Relaxed structures: Im-3m Cs(110) on Cmcm BaPd(010)

3 cells of Cs(110) on 4 of BaPd(010), with [1-10] along [100]; the film is strained by +0.9% and −0.2% in the plane and −0.5% along its normal. The learned potential PET-MAD placed the film on the substrate, for up to three pairs of terminations. DFT then relaxed up to 6 Å on each side of the interface, with the rest of the substrate held and the rest of the film rigid, and the same atoms of each slab alone.

The interface (Ba16Cs9Pd16), relaxed in r2SCAN+rVV10:
41
Lattice="-8.7894 0 0 -4.3947 -9.2219 0 0 0 34.56" pbc="T T F"
Ba -10.986 -8.062 6.603
Ba -6.592 -8.062 6.603
Ba -6.592 -3.451 6.603
Ba -2.197 -3.451 6.603
Pd -8.793 -5.754 7.583
Pd -4.398 -5.754 7.583
Pd -8.793 -1.143 7.583
Pd -4.398 -1.143 7.583
Pd -8.786 -8.062 9.083
Pd -4.391 -8.062 9.083
Pd -8.786 -3.451 9.083
Pd -4.391 -3.451 9.083
Ba -10.989 -5.76 9.922
Ba -6.594 -5.76 9.922
Ba -6.594 -1.149 9.922
Ba -2.2 -1.149 9.922
Ba -8.789 -8.064 12.505
Ba -4.394 -8.065 12.506
Ba -8.786 -3.452 12.505
Ba -4.397 -3.453 12.506
Pd -10.985 -5.754 13.337
Pd -6.593 -5.753 13.335
Pd -6.591 -1.156 13.343
Pd -2.197 -1.142 13.339
Pd -10.984 -8.06 14.916
Pd -6.589 -8.053 14.888
Pd -6.591 -3.471 14.93
Pd -2.195 -3.436 14.897
Ba -8.807 -5.759 15.77
Ba -4.373 -5.76 15.771
Ba -8.763 -1.147 15.774
Ba -4.416 -1.141 15.775
Cs -6.583 -4.32 19.344
Cs -10.983 -7.837 19.372
Cs -2.192 -1.893 19.568
Cs -6.589 -7.789 23.679
Cs -10.984 -4.715 23.679
Cs -6.589 -1.641 23.679
Cs -10.983 -7.791 28.007
Cs -6.588 -4.717 28.007
Cs -2.193 -1.643 28.007

The strained slab of Im-3m Cs(110) alone (Cs9), relaxed in r2SCAN+rVV10:
9
Lattice="-8.7894 0 0 -4.3947 -9.2219 0 0 0 22.4" pbc="T T F"
Cs -10.983 -7.781 6.869
Cs -6.589 -4.707 6.869
Cs -2.194 -1.633 6.869
Cs -6.589 -7.781 11.203
Cs -10.983 -4.707 11.203
Cs -6.589 -1.633 11.203
Cs -10.982 -7.782 15.531
Cs -6.587 -4.708 15.531
Cs -2.193 -1.634 15.531
